Relaxed surfaces of Ba2MnO3 (Pnma)

Miller indices refer to the conventional cell with roughly a = 7.7 Å, b = 3.7 Å, c = 14.7 Å. A slab's termination, or an adsorbate's site, needn't be the most stable one. Unless it was free, the lattice is the bulk crystal's, which may come from another functional.

A (210) slab with H added as an adsorbate (Ba48HMn24O72, net moment 1 μB), relaxed in HSE06+D4 with the first 80 atoms held:
145
Lattice="14.6926 0 0 -0.0229 21.3977 0 0 0 23.885" pbc="T T F"
O 11.276 2.569 6.867
Mn 9.37 2.92 6.855
O 10.737 7.917 6.867
Mn 12.641 8.274 6.859
O 11.264 13.268 6.867
Mn 9.359 13.619 6.855
O 10.726 18.616 6.867
Mn 12.63 18.972 6.859
Ba 11.528 5.256 7.029
Ba 10.477 10.604 7.032
Ba 11.516 15.955 7.029
Ba 10.465 21.303 7.032
Ba 14.233 1.718 7.465
Ba 7.781 7.068 7.466
Ba 14.222 12.417 7.465
Ba 7.77 17.767 7.466
O 8.932 4.66 7.609
O 13.076 10.014 7.614
O 8.921 15.359 7.609
O 13.064 20.713 7.614
O 8.561 1.503 7.861
O 13.453 6.855 7.861
O 8.55 12.202 7.861
O 13.441 17.553 7.861
O 0.948 3.696 8.196
O 6.371 9.046 8.196
O 0.937 14.395 8.196
O 6.359 19.745 8.196
Ba 4.053 0.001 8.804
Ba 6.663 3.077 8.824
Ba 3.273 5.35 8.798
Ba 0.657 8.43 8.826
Ba 4.042 10.7 8.804
Ba 6.651 13.776 8.824
Ba 3.261 16.048 8.798
Ba 0.645 19.129 8.826
O 1.469 0.573 8.856
O 5.857 5.928 8.855
O 1.458 11.272 8.856
O 5.846 16.627 8.855
O 3.959 2.792 9.077
O 3.362 8.14 9.077
O 3.947 13.491 9.077
O 3.351 18.839 9.077
Mn 1.973 2.484 9.325
Mn 5.347 7.834 9.324
Mn 1.962 13.183 9.325
Mn 5.336 18.533 9.324
Mn 9.258 5.264 9.567
Mn 12.744 10.616 9.573
Mn 9.246 15.963 9.567
Mn 12.733 21.315 9.573
Ba 10.533 2.375 9.721
O 11.245 5.01 9.652
Ba 11.477 7.725 9.722
O 10.758 10.358 9.653
Ba 10.521 13.074 9.721
O 11.234 15.709 9.652
Ba 11.466 18.424 9.722
O 10.746 21.057 9.653
Ba 13.986 4.611 9.879
Ba 8.018 9.96 9.885
Ba 13.975 15.31 9.879
Ba 8.007 20.659 9.885
O 13.157 1.843 10.014
O 8.854 7.186 10.013
O 13.145 12.542 10.014
O 8.842 17.885 10.013
O 6.297 1.114 10.685
O 8.374 3.87 10.7
O 1.023 6.461 10.685
O 13.636 9.222 10.7
O 6.285 11.813 10.685
O 8.362 14.569 10.7
O 1.011 17.159 10.685
O 13.625 19.921 10.7
O 1.514 3.141 11.371
O 5.805 8.497 11.372
O 1.502 13.84 11.371
O 5.794 19.196 11.372
Ba 0.694 0.354 11.51
Ba 6.634 5.698 11.492
Ba 0.676 11.069 11.494
Ba 6.629 16.419 11.499
Ba 3.207 7.952 11.644
Ba 4.11 13.312 11.646
Ba 3.186 18.665 11.649
Ba 4.132 2.598 11.655
O 3.913 5.324 11.727
O 3.399 10.669 11.718
O 3.902 16.021 11.717
O 3.379 21.37 11.696
Mn 1.924 5.067 11.827
Mn 5.398 10.427 11.824
Mn 1.905 15.775 11.818
Mn 5.376 21.117 11.799
Mn 12.689 2.46 12.005
Mn 9.293 7.839 12.043
Mn 9.285 18.535 12.042
Mn 12.701 13.184 12.05
O 10.705 2.171 12.268
O 11.301 7.534 12.279
O 10.693 12.885 12.28
O 11.293 18.241 12.281
Ba 8.111 1.901 12.526
O 13.179 4.4 12.504
Ba 14.008 7.324 12.509
O 8.796 9.763 12.498
Ba 7.985 12.647 12.525
O 13.193 15.115 12.497
Ba 10.659 15.688 12.55
Ba 14.006 17.984 12.522
O 8.797 20.473 12.492
Ba 10.635 5 12.557
Ba 11.324 10.344 12.558
Ba 11.353 21.006 12.572
O 13.728 1.277 13.167
O 8.258 6.618 13.167
O 13.752 11.978 13.176
O 8.24 17.339 13.18
O 6.058 3.492 13.429
O 1.222 8.789 13.491
O 6.083 14.168 13.488
O 1.198 19.528 13.474
O 5.632 0.206 13.803
O 1.609 5.564 13.834
O 5.711 10.96 13.811
O 1.582 16.323 13.802
Ba 0.282 3.317 13.88
Ba 6.85 8.582 13.891
Ba 0.448 13.946 13.896
Ba 6.883 19.32 13.921
Ba 4.213 5.019 14.337
Ba 3.12 10.405 14.308
Ba 4.176 15.779 14.308
Ba 3.154 21.137 14.332
Mn 5.621 1.998 14.423
O 3.781 2.306 14.483
Mn 2.054 7.353 14.481
O 3.965 7.719 14.473
Mn 5.264 12.737 14.49
O 3.345 13.077 14.473
Mn 2.014 18.105 14.486
O 3.932 18.439 14.485
H 7.142 1.86 15.133
